Relaxed surfaces of GeTiO3 (R-3)

Miller indices refer to the conventional cell with roughly a = 5.0 Å, c = 19.3 Å. A slab's termination, or an adsorbate's site, needn't be the most stable one. Unless it was free, the lattice is the bulk crystal's, which may come from another functional.

A (0001) slab (4 Ge, 12 O and 4 Ti atoms), relaxed in r2SCAN+rVV10:
20
Lattice="4.9645 0 0 -2.4822 4.2994 0 0 0 25.2397" pbc="T T F"
Ge 0 0 7.337
O -0.836 1.462 8.315
O 1.634 2.844 8.315
O -0.798 4.293 8.315
Ti 2.482 1.433 9.263
Ti 0 2.866 9.493
O 3.282 0.008 10.44
O 0.848 1.453 10.44
O 3.317 2.838 10.44
Ge 0 0 11.418
Ge 0 2.866 13.822
O 1.648 0.028 14.8
O 4.116 1.413 14.8
O 1.683 2.858 14.8
Ti 0 0 15.747
Ti 2.482 1.433 15.977
O 3.33 0.022 16.925
O 0.836 1.404 16.925
O 3.28 2.873 16.925
Ge 0 2.866 17.903
